Relaxed structures: Cs2AgAuTiS4

Hydrostatic pressure was applied to Cs2AgAuTiS4. The atoms and the lattice relaxed at each pressure.

Cs2AgAuTiS4 (C222), relaxed in LDA (VASP):
{"group": "C222", "cell": {"a": 5.782, "b": 13.426, "c": 5.854}, "sites": [["Ag", "2c", 0, 0.5, 0.5], ["Au", "2a", 0, 0, 0], ["Cs", "4k", 0.25, 0.25, 0.2701], ["S", "8l", 0.2233, 0.3982, 0.7791], ["Ti", "2b", 0, 0.5, 0]]}

Cs2AgAuTiS4 (C222), relaxed in MS-PBEl (VASP):
{"group": "C222", "cell": {"a": 5.949, "b": 14.252, "c": 6.153}, "sites": [["Ag", "2c", 0, 0.5, 0.5], ["Au", "2a", 0, 0, 0], ["Cs", "4k", 0.25, 0.25, 0.2608], ["S", "8l", 0.2208, 0.404, 0.7849], ["Ti", "2b", 0, 0.5, 0]]}

Cs2AgAuTiS4 (C222), relaxed in r2SCAN+SOC (our DFT code):
{"group": "C222", "cell": {"a": 5.92, "b": 13.905, "c": 6.075}, "sites": [["Ag", "2c", 0, 0.5, 0.5], ["Au", "2a", 0, 0, 0], ["Cs", "4k", 0.25, 0.25, 0.267], ["S", "8l", 0.2206, 0.4013, 0.7848], ["Ti", "2b", 0, 0.5, 0]]}

Cs2AgAuTiS4 (C222), relaxed in HSE06 (our DFT code):
{"group": "C222", "cell": {"a": 5.966, "b": 13.966, "c": 6.125}, "sites": [["Ag", "2c", 0, 0.5, 0.5], ["Au", "2a", 0, 0, 0], ["Cs", "4k", 0.25, 0.25, 0.2642], ["S", "8l", 0.2165, 0.402, 0.7881], ["Ti", "2b", 0, 0.5, 0]]}

Cs2AgAuTiS4 (C222), relaxed in HISS+SOC (our DFT code):
{"group": "C222", "cell": {"a": 5.924, "b": 13.872, "c": 6.115}, "sites": [["Ag", "2c", 0, 0.5, 0.5], ["Au", "2a", 0, 0, 0], ["Cs", "4k", 0.25, 0.25, 0.2648], ["S", "8l", 0.2172, 0.4019, 0.7891], ["Ti", "2b", 0, 0.5, 0]]}

Cs2AgAuTiS4 (C222), relaxed in WC (SIESTA):
{"group": "C222", "cell": {"a": 5.926, "b": 13.482, "c": 6.007}, "sites": [["Ag", "2c", 0, 0.5, 0.5], ["Au", "2a", 0, 0, 0], ["Cs", "4k", 0.25, 0.25, 0.2663], ["S", "8l", 0.2192, 0.3975, 0.7827], ["Ti", "2b", 0, 0.5, 0]]}

Cs2AgAuTiS4 (C222), at 0.5 GPa, relaxed in r2SCAN (our DFT code):
{"group": "C222", "cell": {"a": 5.919, "b": 13.796, "c": 6.042}, "sites": [["Ag", "2c", 0, 0.5, 0.5], ["Au", "2a", 0, 0, 0], ["Cs", "4k", 0.25, 0.25, 0.2689], ["S", "8l", 0.22, 0.4003, 0.7841], ["Ti", "2b", 0, 0.5, 0]]}

Cs2AgAuTiS4 (C222), at 0.5 GPa, relaxed in PBEsol (our DFT code):
{"group": "C222", "cell": {"a": 5.83, "b": 13.562, "c": 5.92}, "sites": [["Ag", "2c", 0, 0.5, 0.5], ["Au", "2a", 0, 0, 0], ["Cs", "4k", 0.25, 0.25, 0.2677], ["S", "8l", 0.2226, 0.3989, 0.7806], ["Ti", "2b", 0, 0.5, 0]]}

Cs2AgAuTiS4 (C222), at 0.5 GPa, relaxed in LDA (VASP):
{"group": "C222", "cell": {"a": 5.764, "b": 13.34, "c": 5.833}, "sites": [["Ag", "2c", 0, 0.5, 0.5], ["Au", "2a", 0, 0, 0], ["Cs", "4k", 0.25, 0.25, 0.2711], ["S", "8l", 0.2239, 0.3975, 0.7786], ["Ti", "2b", 0, 0.5, 0]]}

Cs2AgAuTiS4 (C222), at 0.5 GPa, relaxed in MS-PBEl (VASP):
{"group": "C222", "cell": {"a": 5.923, "b": 14.127, "c": 6.108}, "sites": [["Ag", "2c", 0, 0.5, 0.5], ["Au", "2a", 0, 0, 0], ["Cs", "4k", 0.25, 0.25, 0.2627], ["S", "8l", 0.2215, 0.403, 0.784], ["Ti", "2b", 0, 0.5, 0]]}

Cs2AgAuTiS4 (C222), at 0.5 GPa, relaxed in r2SCAN+SOC (our DFT code):
{"group": "C222", "cell": {"a": 5.897, "b": 13.799, "c": 6.042}, "sites": [["Ag", "2c", 0, 0.5, 0.5], ["Au", "2a", 0, 0, 0], ["Cs", "4k", 0.25, 0.25, 0.2687], ["S", "8l", 0.2213, 0.4004, 0.7841], ["Ti", "2b", 0, 0.5, 0]]}

Cs2AgAuTiS4 (C222), at 0.5 GPa, relaxed in HSE06 (our DFT code):
{"group": "C222", "cell": {"a": 5.939, "b": 13.853, "c": 6.086}, "sites": [["Ag", "2c", 0, 0.5, 0.5], ["Au", "2a", 0, 0, 0], ["Cs", "4k", 0.25, 0.25, 0.2655], ["S", "8l", 0.2173, 0.401, 0.7872], ["Ti", "2b", 0, 0.5, 0]]}

Cs2AgAuTiS4 (C222), at 0.5 GPa, relaxed in HISS+SOC (our DFT code):
{"group": "C222", "cell": {"a": 5.899, "b": 13.765, "c": 6.079}, "sites": [["Ag", "2c", 0, 0.5, 0.5], ["Au", "2a", 0, 0, 0], ["Cs", "4k", 0.25, 0.25, 0.2665], ["S", "8l", 0.218, 0.4009, 0.7882], ["Ti", "2b", 0, 0.5, 0]]}

Cs2AgAuTiS4 (C222), at 0.5 GPa, relaxed in WC (SIESTA):
{"group": "C222", "cell": {"a": 5.905, "b": 13.388, "c": 5.975}, "sites": [["Ag", "2c", 0, 0.5, 0.5], ["Au", "2a", 0, 0, 0], ["Cs", "4k", 0.25, 0.25, 0.2682], ["S", "8l", 0.2199, 0.3966, 0.7821], ["Ti", "2b", 0, 0.5, 0]]}

Cs2AgAuTiS4 (C222), at 1 GPa, relaxed in r2SCAN (our DFT code):
{"group": "C222", "cell": {"a": 5.898, "b": 13.698, "c": 6.013}, "sites": [["Ag", "2c", 0, 0.5, 0.5], ["Au", "2a", 0, 0, 0], ["Cs", "4k", 0.25, 0.25, 0.2702], ["S", "8l", 0.2207, 0.3995, 0.7835], ["Ti", "2b", 0, 0.5, 0]]}

Cs2AgAuTiS4 (C222), at 1 GPa, relaxed in PBEsol (our DFT code):
{"group": "C222", "cell": {"a": 5.811, "b": 13.466, "c": 5.895}, "sites": [["Ag", "2c", 0, 0.5, 0.5], ["Au", "2a", 0, 0, 0], ["Cs", "4k", 0.25, 0.25, 0.269], ["S", "8l", 0.2232, 0.3981, 0.78], ["Ti", "2b", 0, 0.5, 0]]}

Cs2AgAuTiS4 (C222), at 1 GPa, relaxed in LDA (VASP):
{"group": "C222", "cell": {"a": 5.748, "b": 13.261, "c": 5.813}, "sites": [["Ag", "2c", 0, 0.5, 0.5], ["Au", "2a", 0, 0, 0], ["Cs", "4k", 0.25, 0.25, 0.2719], ["S", "8l", 0.2244, 0.3968, 0.7782], ["Ti", "2b", 0, 0.5, 0]]}

Cs2AgAuTiS4 (C222), at 1 GPa, relaxed in MS-PBEl (VASP):
{"group": "C222", "cell": {"a": 5.9, "b": 14.015, "c": 6.068}, "sites": [["Ag", "2c", 0, 0.5, 0.5], ["Au", "2a", 0, 0, 0], ["Cs", "4k", 0.25, 0.25, 0.2643], ["S", "8l", 0.2222, 0.4021, 0.7831], ["Ti", "2b", 0, 0.5, 0]]}

Cs2AgAuTiS4 (C222), at 1 GPa, relaxed in r2SCAN+SOC (our DFT code):
{"group": "C222", "cell": {"a": 5.877, "b": 13.702, "c": 6.013}, "sites": [["Ag", "2c", 0, 0.5, 0.5], ["Au", "2a", 0, 0, 0], ["Cs", "4k", 0.25, 0.25, 0.27], ["S", "8l", 0.2219, 0.3997, 0.7834], ["Ti", "2b", 0, 0.5, 0]]}

Cs2AgAuTiS4 (C222), at 1 GPa, relaxed in HSE06 (our DFT code):
{"group": "C222", "cell": {"a": 5.916, "b": 13.743, "c": 6.051}, "sites": [["Ag", "2c", 0, 0.5, 0.5], ["Au", "2a", 0, 0, 0], ["Cs", "4k", 0.25, 0.25, 0.2675], ["S", "8l", 0.218, 0.4001, 0.7865], ["Ti", "2b", 0, 0.5, 0]]}

Cs2AgAuTiS4 (C222), at 1 GPa, relaxed in HISS+SOC (our DFT code):
{"group": "C222", "cell": {"a": 5.877, "b": 13.66, "c": 6.045}, "sites": [["Ag", "2c", 0, 0.5, 0.5], ["Au", "2a", 0, 0, 0], ["Cs", "4k", 0.25, 0.25, 0.2686], ["S", "8l", 0.2187, 0.4001, 0.7875], ["Ti", "2b", 0, 0.5, 0]]}

Cs2AgAuTiS4 (C222), at 1 GPa, relaxed in WC (SIESTA):
{"group": "C222", "cell": {"a": 5.884, "b": 13.3, "c": 5.949}, "sites": [["Ag", "2c", 0, 0.5, 0.5], ["Au", "2a", 0, 0, 0], ["Cs", "4k", 0.25, 0.25, 0.2695], ["S", "8l", 0.2206, 0.3959, 0.7815], ["Ti", "2b", 0, 0.5, 0]]}

Cs2AgAuTiS4 (C222), at 1.5 GPa, relaxed in r2SCAN (our DFT code):
{"group": "C222", "cell": {"a": 5.878, "b": 13.608, "c": 5.987}, "sites": [["Ag", "2c", 0, 0.5, 0.5], ["Au", "2a", 0, 0, 0], ["Cs", "4k", 0.25, 0.25, 0.2713], ["S", "8l", 0.2213, 0.3988, 0.7829], ["Ti", "2b", 0, 0.5, 0]]}

Cs2AgAuTiS4 (C222), at 1.5 GPa, relaxed in PBEsol (our DFT code):
{"group": "C222", "cell": {"a": 5.793, "b": 13.377, "c": 5.872}, "sites": [["Ag", "2c", 0, 0.5, 0.5], ["Au", "2a", 0, 0, 0], ["Cs", "4k", 0.25, 0.25, 0.2702], ["S", "8l", 0.2237, 0.3973, 0.7795], ["Ti", "2b", 0, 0.5, 0]]}

Cs2AgAuTiS4 (C222), at 1.5 GPa, relaxed in LDA (VASP):
{"group": "C222", "cell": {"a": 5.732, "b": 13.188, "c": 5.794}, "sites": [["Ag", "2c", 0, 0.5, 0.5], ["Au", "2a", 0, 0, 0], ["Cs", "4k", 0.25, 0.25, 0.2726], ["S", "8l", 0.2249, 0.3962, 0.7778], ["Ti", "2b", 0, 0.5, 0]]}

Cs2AgAuTiS4 (C222), at 1.5 GPa, relaxed in MS-PBEl (VASP):
{"group": "C222", "cell": {"a": 5.879, "b": 13.911, "c": 6.032}, "sites": [["Ag", "2c", 0, 0.5, 0.5], ["Au", "2a", 0, 0, 0], ["Cs", "4k", 0.25, 0.25, 0.2657], ["S", "8l", 0.2229, 0.4012, 0.7823], ["Ti", "2b", 0, 0.5, 0]]}

Cs2AgAuTiS4 (C222), at 1.5 GPa, relaxed in r2SCAN+SOC (our DFT code):
{"group": "C222", "cell": {"a": 5.857, "b": 13.614, "c": 5.986}, "sites": [["Ag", "2c", 0, 0.5, 0.5], ["Au", "2a", 0, 0, 0], ["Cs", "4k", 0.25, 0.25, 0.2711], ["S", "8l", 0.2225, 0.399, 0.7828], ["Ti", "2b", 0, 0.5, 0]]}

Cs2AgAuTiS4 (C222), at 1.5 GPa, relaxed in HSE06 (our DFT code):
{"group": "C222", "cell": {"a": 5.894, "b": 13.643, "c": 6.02}, "sites": [["Ag", "2c", 0, 0.5, 0.5], ["Au", "2a", 0, 0, 0], ["Cs", "4k", 0.25, 0.25, 0.2691], ["S", "8l", 0.2187, 0.3993, 0.7858], ["Ti", "2b", 0, 0.5, 0]]}

Cs2AgAuTiS4 (C222), at 1.5 GPa, relaxed in HISS+SOC (our DFT code):
{"group": "C222", "cell": {"a": 5.857, "b": 13.564, "c": 6.014}, "sites": [["Ag", "2c", 0, 0.5, 0.5], ["Au", "2a", 0, 0, 0], ["Cs", "4k", 0.25, 0.25, 0.2704], ["S", "8l", 0.2193, 0.3993, 0.7868], ["Ti", "2b", 0, 0.5, 0]]}

Cs2AgAuTiS4 (C222), at 1.5 GPa, relaxed in WC (SIESTA):
{"group": "C222", "cell": {"a": 5.864, "b": 13.22, "c": 5.924}, "sites": [["Ag", "2c", 0, 0.5, 0.5], ["Au", "2a", 0, 0, 0], ["Cs", "4k", 0.25, 0.25, 0.2707], ["S", "8l", 0.2212, 0.3951, 0.781], ["Ti", "2b", 0, 0.5, 0]]}

Cs2AgAuTiS4 (C222), at 2 GPa, relaxed in r2SCAN (our DFT code):
{"group": "C222", "cell": {"a": 5.859, "b": 13.526, "c": 5.962}, "sites": [["Ag", "2c", 0, 0.5, 0.5], ["Au", "2a", 0, 0, 0], ["Cs", "4k", 0.25, 0.25, 0.2722], ["S", "8l", 0.2219, 0.3981, 0.7823], ["Ti", "2b", 0, 0.5, 0]]}

Cs2AgAuTiS4 (C222), at 2 GPa, relaxed in PBEsol (our DFT code):
{"group": "C222", "cell": {"a": 5.776, "b": 13.295, "c": 5.851}, "sites": [["Ag", "2c", 0, 0.5, 0.5], ["Au", "2a", 0, 0, 0], ["Cs", "4k", 0.25, 0.25, 0.2711], ["S", "8l", 0.2243, 0.3966, 0.779], ["Ti", "2b", 0, 0.5, 0]]}

Cs2AgAuTiS4 (C222), at 2 GPa, relaxed in LDA (VASP):
{"group": "C222", "cell": {"a": 5.717, "b": 13.118, "c": 5.776}, "sites": [["Ag", "2c", 0, 0.5, 0.5], ["Au", "2a", 0, 0, 0], ["Cs", "4k", 0.25, 0.25, 0.2732], ["S", "8l", 0.2253, 0.3956, 0.7774], ["Ti", "2b", 0, 0.5, 0]]}

Cs2AgAuTiS4 (C222), at 2 GPa, relaxed in MS-PBEl (VASP):
{"group": "C222", "cell": {"a": 5.86, "b": 13.811, "c": 6.001}, "sites": [["Ag", "2c", 0, 0.5, 0.5], ["Au", "2a", 0, 0, 0], ["Cs", "4k", 0.25, 0.25, 0.267], ["S", "8l", 0.2236, 0.4004, 0.7816], ["Ti", "2b", 0, 0.5, 0]]}

Cs2AgAuTiS4 (C222), at 2 GPa, relaxed in r2SCAN+SOC (our DFT code):
{"group": "C222", "cell": {"a": 5.839, "b": 13.532, "c": 5.962}, "sites": [["Ag", "2c", 0, 0.5, 0.5], ["Au", "2a", 0, 0, 0], ["Cs", "4k", 0.25, 0.25, 0.272], ["S", "8l", 0.2231, 0.3983, 0.7823], ["Ti", "2b", 0, 0.5, 0]]}

Cs2AgAuTiS4 (C222), at 2 GPa, relaxed in HSE06 (our DFT code):
{"group": "C222", "cell": {"a": 5.874, "b": 13.551, "c": 5.992}, "sites": [["Ag", "2c", 0, 0.5, 0.5], ["Au", "2a", 0, 0, 0], ["Cs", "4k", 0.25, 0.25, 0.2704], ["S", "8l", 0.2193, 0.3985, 0.7852], ["Ti", "2b", 0, 0.5, 0]]}

Cs2AgAuTiS4 (C222), at 2 GPa, relaxed in HISS+SOC (our DFT code):
{"group": "C222", "cell": {"a": 5.838, "b": 13.477, "c": 5.987}, "sites": [["Ag", "2c", 0, 0.5, 0.5], ["Au", "2a", 0, 0, 0], ["Cs", "4k", 0.25, 0.25, 0.2718], ["S", "8l", 0.2199, 0.3986, 0.7862], ["Ti", "2b", 0, 0.5, 0]]}

Cs2AgAuTiS4 (C222), at 2 GPa, relaxed in WC (SIESTA):
{"group": "C222", "cell": {"a": 5.845, "b": 13.146, "c": 5.902}, "sites": [["Ag", "2c", 0, 0.5, 0.5], ["Au", "2a", 0, 0, 0], ["Cs", "4k", 0.25, 0.25, 0.2716], ["S", "8l", 0.2218, 0.3945, 0.7805], ["Ti", "2b", 0, 0.5, 0]]}
